Relaxed surfaces of Ca5V3O12 (Pnma)

Miller indices refer to the conventional cell with roughly a = 6.8 Å, b = 16.3 Å, c = 10.5 Å. A slab's termination, or an adsorbate's site, needn't be the most stable one. Unless it was free, the lattice is the bulk crystal's, which may come from another functional.

A (011) slab (40 Ca, 96 O and 24 V atoms, net moment 8 μB), relaxed in r2SCAN with the first 80 atoms held:
160
Lattice="6.7631 0 0 0 19.068 0 0 0 32.1993" pbc="T T F"
Ca 4.236 5.101 11.975
O 2.112 6.076 11.987
Ca 5.909 14.635 11.975
O 1.27 15.61 11.987
V 5.822 8.401 12.239
V 4.322 17.935 12.239
Ca 6.459 2.304 12.309
Ca 3.686 11.838 12.309
O 4.879 0.511 12.428
O 5.265 10.045 12.428
O 6.479 4.88 12.475
O 3.666 14.414 12.475
O 1.498 0.732 12.769
O 1.884 10.266 12.769
O 3.723 2.909 13.24
O 6.422 12.443 13.24
O 6.249 7.885 13.846
O 3.895 17.419 13.846
Ca 1.218 6.235 14.141
Ca 2.164 15.769 14.141
O 2.868 8.094 14.166
O 0.514 17.628 14.166
V 0.941 0.237 14.348
V 2.441 9.771 14.348
O 3.741 5.402 14.372
O 6.404 14.936 14.372
V 3.197 3.795 14.604
V 0.185 13.329 14.604
Ca 4.236 0.862 14.729
O 6.479 1.409 14.731
O 1.512 3.888 14.748
Ca 5.909 10.396 14.729
O 3.666 10.943 14.731
O 1.869 13.422 14.748
O 2.112 0.477 15.625
Ca 4.599 7.153 15.554
O 1.27 10.011 15.625
Ca 5.545 16.687 15.554
O 3.741 2.931 15.978
O 6.404 12.465 15.978
O 0.36 6.603 16.222
O 3.022 16.137 16.222
Ca 1.218 2.381 16.645
O 5.493 9.057 16.575
Ca 2.164 11.915 16.645
O 4.651 18.591 16.575
O 4.894 5.646 17.452
O 3.097 8.125 17.469
Ca 0.855 8.672 17.47
O 5.251 15.18 17.452
O 0.284 17.659 17.469
Ca 2.527 18.206 17.47
V 6.578 5.739 17.595
V 3.567 15.273 17.595
O 0.36 4.132 17.827
O 3.022 13.666 17.827
V 4.322 9.297 17.852
V 5.822 18.831 17.852
O 6.249 1.44 18.033
O 3.895 10.975 18.033
Ca 4.599 3.299 18.058
Ca 5.545 12.833 18.058
O 2.868 1.649 18.354
O 0.514 11.183 18.354
O 0.341 6.625 18.959
O 3.04 16.159 18.959
O 4.879 8.802 19.43
O 5.265 18.336 19.43
O 3.097 4.654 19.724
O 0.284 14.188 19.724
O 1.498 9.023 19.771
O 1.884 18.557 19.771
Ca 3.078 7.23 19.891
Ca 0.304 16.764 19.891
V 2.441 1.133 19.96
V 0.941 10.667 19.96
O 5.493 3.458 20.212
Ca 0.855 4.433 20.224
O 4.651 12.992 20.212
Ca 2.527 13.967 20.224
O 0.84 0.823 7.258
O 2.542 10.357 7.258
O 5.7 3.532 7.962
O 4.445 13.066 7.962
O 1.114 8.044 8.166
O 2.268 17.578 8.166
O 2.902 3.696 8.25
Ca 2.478 6.117 8.337
O 0.479 13.23 8.25
Ca 0.903 15.651 8.337
V 2.415 9.163 8.394
V 0.967 18.697 8.394
O 3.769 8.078 8.537
O 6.376 17.612 8.537
Ca 0.891 2.68 8.651
Ca 2.49 12.214 8.651
V 4.446 3.831 9.005
V 5.699 13.365 9.005
Ca 5.906 7.31 9.298
Ca 4.238 16.844 9.298
O 4.408 5.491 9.485
O 5.737 15.025 9.485
O 0.696 5.568 9.567
O 2.685 15.102 9.567
O 1.119 0.548 9.876
O 2.262 10.082 9.876
O 4.654 2.963 10.507
O 5.49 12.497 10.507
O 1.302 3.198 10.945
O 2.08 12.732 10.945
O 0.28 8.519 11.031
O 3.101 18.053 11.031
V 0.942 4.957 11.201
V 2.439 14.491 11.201
Ca 2.965 1.563 11.277
Ca 0.416 11.097 11.277
O 4.649 7.392 11.475
O 5.496 16.926 11.475
Ca 2.532 8.313 11.568
Ca 0.849 17.847 11.568
Ca 5.914 1.221 20.632
Ca 4.231 10.755 20.632
O 1.268 2.142 20.724
O 2.114 11.676 20.724
Ca 6.347 7.971 20.922
Ca 3.798 17.505 20.922
V 4.324 4.577 20.999
V 5.821 14.111 20.999
O 3.662 1.015 21.168
O 6.483 10.549 21.168
O 4.683 6.336 21.254
O 5.462 15.87 21.254
O 1.273 6.571 21.693
O 2.109 16.105 21.693
O 4.501 8.986 22.323
O 5.644 18.52 22.323
O 4.078 3.966 22.632
O 6.067 13.5 22.632
O 1.026 4.043 22.714
O 2.355 13.577 22.714
Ca 2.525 2.224 22.902
Ca 0.857 11.758 22.902
V 1.064 5.703 23.195
V 2.317 15.237 23.195
Ca 4.273 6.854 23.549
Ca 5.872 16.388 23.549
O 0.387 1.456 23.663
O 2.994 10.99 23.663
V 5.796 0.371 23.805
V 4.348 9.905 23.805
Ca 5.86 3.417 23.862
O 6.284 5.838 23.949
Ca 4.285 12.951 23.862
O 3.861 15.372 23.949
O 4.495 1.49 24.033
O 5.65 11.024 24.033
O 2.318 6.002 24.237
O 1.064 15.536 24.237
O 4.221 8.711 24.942
O 5.923 18.245 24.942

A (100) slab (40 Ca, 96 O and 24 V atoms, net moment 8 μB), relaxed in r2SCAN with the first 106 atoms held:
160
Lattice="10.3891 0 0 0 15.9892 0 0 0 32.2852" pbc="T T F"
V 3.854 1.153 11.82
V 3.854 6.841 11.82
Ca 0.68 1.47 11.907
Ca 0.68 6.525 11.907
O 2.789 8.149 12.247
O 2.789 15.835 12.247
O 8.895 2.524 12.402
O 0.813 3.997 12.42
O 8.895 5.471 12.402
O 5.575 9.922 12.477
Ca 7.118 11.992 12.457
O 5.575 14.062 12.477
V 0.814 11.992 12.576
V 9.575 3.997 12.946
O 4.814 1.928 13.045
O 4.814 6.067 13.045
Ca 3.271 3.997 13.065
O 1.494 10.518 13.121
O 9.576 11.992 13.102
O 1.494 13.465 13.121
O 7.601 0.155 13.275
O 7.601 7.84 13.275
Ca 9.709 9.465 13.616
Ca 9.709 14.519 13.616
V 6.535 9.148 13.702
V 6.535 14.836 13.702
O 0.138 0.659 14.031
O 0.138 7.336 14.031
Ca 3.44 9.694 13.979
Ca 3.44 14.29 13.979
O 7.589 10.423 14.259
O 4.21 11.992 14.273
O 7.589 13.561 14.259
O 2.394 2.428 14.645
O 9.404 3.997 14.63
O 2.394 5.566 14.645
Ca 8.635 1.699 14.925
Ca 8.635 6.295 14.925
O 5.333 8.654 14.873
O 5.333 15.33 14.873
V 1.34 1.153 15.202
V 1.34 6.841 15.202
Ca 4.515 1.47 15.288
Ca 4.515 6.525 15.288
O 2.406 8.149 15.629
O 2.406 15.835 15.629
O 6.689 2.524 15.783
O 4.382 3.997 15.801
O 6.689 5.471 15.783
Ca 8.465 11.992 15.839
O 10.009 9.922 15.858
O 10.009 14.062 15.858
V 4.381 11.992 15.958
V 6.008 3.997 16.328
O 0.38 1.928 16.427
Ca 1.924 3.997 16.447
O 0.38 6.067 16.427
O 3.7 10.518 16.502
O 6.007 11.992 16.484
O 3.7 13.465 16.502
O 7.983 0.155 16.656
O 7.983 7.84 16.656
Ca 5.874 9.465 16.997
Ca 5.874 14.519 16.997
V 9.049 9.148 17.083
V 9.049 14.836 17.083
O 5.056 0.659 17.412
O 5.056 7.336 17.412
Ca 1.754 9.694 17.36
Ca 1.754 14.29 17.36
O 7.995 10.423 17.64
O 7.995 13.561 17.64
O 0.985 11.992 17.655
O 2.8 2.428 18.026
O 6.179 3.997 18.012
O 2.8 5.566 18.026
Ca 6.949 1.699 18.306
Ca 6.949 6.295 18.306
O 10.251 8.654 18.254
O 10.251 15.33 18.254
V 3.854 1.153 18.584
V 3.854 6.841 18.584
Ca 0.68 1.47 18.67
Ca 0.68 6.525 18.67
O 2.789 8.149 19.01
O 2.789 15.835 19.01
O 8.895 2.524 19.165
O 0.813 3.997 19.183
O 8.895 5.471 19.165
O 5.575 9.922 19.24
Ca 7.118 11.992 19.22
O 5.575 14.062 19.24
V 0.814 11.992 19.339
V 9.575 3.997 19.709
O 4.814 1.928 19.808
Ca 3.271 3.997 19.828
O 4.814 6.067 19.808
O 1.494 10.518 19.884
O 9.576 11.992 19.866
O 1.494 13.465 19.884
O 7.601 0.155 20.038
O 7.601 7.84 20.038
Ca 9.709 9.465 20.379
Ca 9.709 14.519 20.379
V 6.535 9.148 20.465
V 6.535 14.836 20.465
O 4.282 11.992 7.614
O 10.035 9.88 9.147
O 10.035 14.104 9.147
V 4.295 11.992 9.223
Ca 9.25 11.992 9.588
O 5.948 11.992 9.799
O 3.677 10.458 9.851
O 3.677 13.526 9.851
O 7.742 0.049 9.972
O 7.742 7.945 9.972
V 9.014 9.087 10.294
Ca 5.831 9.578 10.268
Ca 5.831 14.406 10.268
V 9.014 14.897 10.294
Ca 1.709 9.777 10.609
Ca 1.709 14.207 10.609
O 5 0.648 10.665
O 5 7.347 10.665
O 0.893 11.992 10.838
O 8.111 10.454 10.953
O 8.111 13.53 10.953
O 2.792 2.356 11.3
O 2.792 5.638 11.3
O 10.261 8.513 11.432
O 10.261 15.471 11.432
Ca 6.999 1.427 11.572
Ca 6.999 6.567 11.572
Ca 3.39 9.422 20.713
Ca 3.39 14.562 20.713
O 0.128 0.518 20.853
O 0.128 7.476 20.853
O 7.597 10.351 20.986
O 7.597 13.633 20.986
O 2.278 2.459 21.332
O 2.278 5.536 21.332
O 9.496 3.997 21.447
O 5.389 8.643 21.62
O 5.389 15.341 21.62
Ca 8.68 1.782 21.676
Ca 8.68 6.213 21.676
V 1.375 1.093 21.991
Ca 4.558 1.584 22.017
Ca 4.558 6.411 22.017
V 1.375 6.902 21.991
O 2.647 8.044 22.313
O 2.647 15.94 22.313
O 6.712 2.463 22.434
O 6.712 5.531 22.434
O 4.441 3.997 22.486
Ca 1.139 3.997 22.697
O 0.354 1.885 23.138
V 6.094 3.997 23.062
O 0.354 6.11 23.138
O 6.107 3.997 24.671

A (001) slab (20 Ca, 48 O and 12 V atoms, net moment 4 μB), relaxed in r2SCAN with the first 32 atoms held:
80
Lattice="6.7631 0 0 0 15.9892 0 0 0 25.0266" pbc="T T F"
Ca 0.855 1.47 10.596
Ca 0.855 6.525 10.596
O 0.341 3.997 10.729
V 0.185 11.992 10.73
O 1.869 11.992 10.901
V 4.322 1.153 11.256
V 4.322 6.841 11.256
O 6.404 10.518 11.41
O 6.404 13.465 11.41
Ca 2.164 9.694 11.67
Ca 2.164 14.29 11.67
Ca 3.078 3.997 11.84
O 4.879 2.428 12.31
O 4.879 5.566 12.31
O 3.895 8.149 12.322
O 3.895 15.835 12.322
O 1.498 2.428 12.716
O 1.498 5.566 12.716
O 0.514 8.149 12.705
O 0.514 15.835 12.705
Ca 6.459 3.997 13.187
Ca 5.545 9.694 13.356
Ca 5.545 14.29 13.356
O 3.022 10.518 13.616
O 3.022 13.465 13.616
V 0.941 1.153 13.77
V 0.941 6.841 13.77
O 5.251 11.992 14.126
O 3.723 3.997 14.298
V 3.567 11.992 14.297
Ca 4.236 1.47 14.431
Ca 4.236 6.525 14.431
O 3.214 0.17 7.55
O 3.214 7.825 7.55
O 1.467 10.046 7.535
O 1.467 13.938 7.535
Ca 4.055 2.049 8.386
Ca 4.055 5.946 8.386
V 2.471 9.04 8.431
V 2.471 14.944 8.431
O 0.925 2.588 8.487
O 5.202 3.997 8.483
O 0.925 5.407 8.487
Ca 2.269 11.992 8.469
V 0.16 3.997 8.996
O 3.652 10.105 9.142
O 6.598 11.992 9.06
O 3.652 13.879 9.142
Ca 5.963 9.466 9.242
Ca 5.963 14.517 9.242
O 1.415 8.578 9.766
O 1.415 15.406 9.766
O 5.392 0.664 9.877
O 5.392 7.33 9.877
O 3.087 2.071 10.363
O 3.087 5.924 10.363
O 6.469 2.071 14.663
O 6.469 5.924 14.663
O 2.011 0.664 15.149
O 2.011 7.33 15.149
O 4.797 8.578 15.26
O 4.797 15.406 15.26
Ca 2.581 9.466 15.785
Ca 2.581 14.517 15.785
O 0.271 10.105 15.884
O 0.271 13.879 15.884
V 3.542 3.997 16.031
O 3.216 11.992 15.967
O 4.307 2.588 16.539
O 1.82 3.997 16.543
O 4.307 5.407 16.539
Ca 0.673 2.049 16.641
Ca 0.673 5.946 16.641
V 5.852 9.04 16.596
Ca 5.651 11.992 16.557
V 5.852 14.944 16.596
O 6.596 0.17 17.477
O 6.596 7.825 17.477
O 4.849 10.046 17.492
O 4.849 13.938 17.492

A (110) slab (40 Ca, 96 O and 24 V atoms, net moment 6.3 μB), relaxed in r2SCAN with the first 77 atoms held:
160
Lattice="10.3891 0 0 0 17.3608 0 0 0 29.3305" pbc="T T F"
O 2.406 2.692 11.779
O 4.814 9.429 11.824
V 1.34 4.063 11.896
Ca 8.635 4.674 11.853
O 2.394 5.455 11.879
O 2.789 11.658 11.9
Ca 4.515 4.321 12.098
O 0.985 15.725 12.148
Ca 5.874 0.948 12.527
O 9.404 6.905 12.477
V 9.049 1.206 12.73
O 7.601 10.973 12.726
O 7.995 17.175 12.746
Ca 1.754 0.595 12.772
O 7.983 2.577 12.846
O 5.575 13.201 12.802
O 6.689 5.099 12.965
O 2.394 8.345 13.101
O 0.138 10.213 13.225
O 0.38 4.299 13.325
O 4.382 6.449 13.555
Ca 8.635 8.907 13.643
V 6.535 12.011 13.628
O 1.494 13.499 13.627
Ca 7.118 15.115 13.59
O 5.056 2.747 13.739
Ca 9.709 12.336 13.672
V 0.814 15.069 13.699
O 10.251 1.205 14.001
V 6.008 6.244 14.04
Ca 1.924 6.198 14.15
O 6.689 7.813 14.113
Ca 4.515 8.977 14.067
V 1.34 9.302 14.111
Ca 3.44 12.406 14.096
O 9.576 14.864 14.184
O 5.575 17.014 14.414
O 5.333 11.099 14.514
O 7.589 12.968 14.638
O 1.494 16.214 14.775
O 2.789 1.375 14.894
O 0.38 8.112 14.938
V 3.854 2.746 15.01
Ca 6.949 3.357 14.967
O 2.8 4.137 14.994
O 2.406 10.34 15.014
Ca 0.68 3.004 15.213
O 4.21 14.408 15.263
O 6.179 5.588 15.592
Ca 9.709 16.991 15.641
O 7.983 9.655 15.84
V 6.535 17.25 15.844
O 10.009 11.884 15.916
O 7.589 15.858 15.861
Ca 3.44 16.638 15.887
O 7.601 1.26 15.96
O 8.895 3.782 16.079
O 2.8 7.027 16.216
O 5.056 8.896 16.34
O 4.814 2.982 16.44
O 0.813 5.132 16.67
V 9.049 10.693 16.743
O 3.7 12.182 16.741
Ca 8.465 13.798 16.704
Ca 6.949 7.59 16.758
Ca 5.874 11.019 16.787
V 4.381 13.751 16.814
O 0.138 1.43 16.853
O 5.333 17.248 17.115
V 9.575 4.927 17.155
O 8.895 6.496 17.227
Ca 0.68 7.659 17.182
V 3.854 7.985 17.226
Ca 1.754 11.088 17.211
Ca 3.271 4.88 17.264
O 6.007 13.546 17.299
O 10.009 15.696 17.529
O 5.019 5.765 7.477
O 5.668 3.014 8.339
O 2.75 4.256 8.703
V 3.906 5.577 8.702
Ca 6.822 5.297 8.798
O 2.866 6.908 8.869
O 3.886 0.02 9.25
Ca 0.949 5.775 9.27
O 7.783 0.977 9.479
Ca 3.659 2.272 9.497
O 9.513 14.594 9.489
V 6.645 2.345 9.565
Ca 9.634 2.24 9.659
O 7.728 12.385 9.742
O 7.878 3.662 9.841
O 8.754 6.396 9.779
O 4.909 5.597 10.142
O 2.729 9.71 10.08
O 5.003 11.541 10.086
O 3.678 14.744 10.409
O 0.174 4.078 10.518
O 0.73 7.733 10.495
V 8.933 13.364 10.457
V 4.287 16.378 10.541
Ca 5.769 13.663 10.597
Ca 8.419 16.435 10.576
Ca 6.947 10.413 10.677
O 5.996 16.101 10.739
O 5.394 2.401 10.891
V 9.455 7.535 10.896
O 8.812 9.151 10.908
Ca 0.679 10.202 11.022
V 3.847 10.626 10.968
Ca 3.178 7.571 11.09
O 10.273 12.445 11.155
Ca 1.838 13.737 11.187
O 10.083 0.864 11.293
O 8.051 14.242 11.647
O 3.784 17.182 11.953
O 10.263 9.781 17.698
O 7.955 11.7 17.734
O 3.771 14.921 17.927
O 2.306 2.835 18.027
O 2.454 0.068 18.082
V 1.324 1.396 18.114
O 4.802 6.774 18.068
O 2.733 9.045 18.092
Ca 8.534 1.985 18.15
Ca 4.517 1.825 18.268
O 1.028 13.098 18.314
Ca 6.089 15.639 18.446
O 9.503 4.304 18.789
O 7.956 17.175 18.811
Ca 1.682 15.304 18.925
O 6.553 2.566 19.043
O 7.432 8.216 18.952
O 7.977 14.489 19.044
V 9.071 15.884 18.975
O 2.115 5.856 19.112
O 5.589 10.489 19.127
O 0.4 1.683 19.505
O 4.285 3.984 19.688
Ca 8.52 6.256 19.721
O 0.049 7.672 19.712
Ca 7.661 12.348 19.817
Ca 1.183 3.804 19.884
V 6.57 9.318 19.946
Ca 9.943 9.887 19.934
O 1.731 10.972 19.932
V 1.011 12.572 19.937
Ca 3.491 9.63 20.14
Ca 4.583 6.349 20.247
O 10.188 15.979 20.172
V 5.923 3.662 20.253
O 6.636 5.278 20.362
V 1.376 6.753 20.376
O 9.777 12.202 20.414
O 1.832 13.779 20.726
O 7.769 10.211 20.781
O 5.432 8.469 20.883
O 2.645 7.668 21.065
O 0.682 5.537 21.305
O 5.856 2.938 21.689
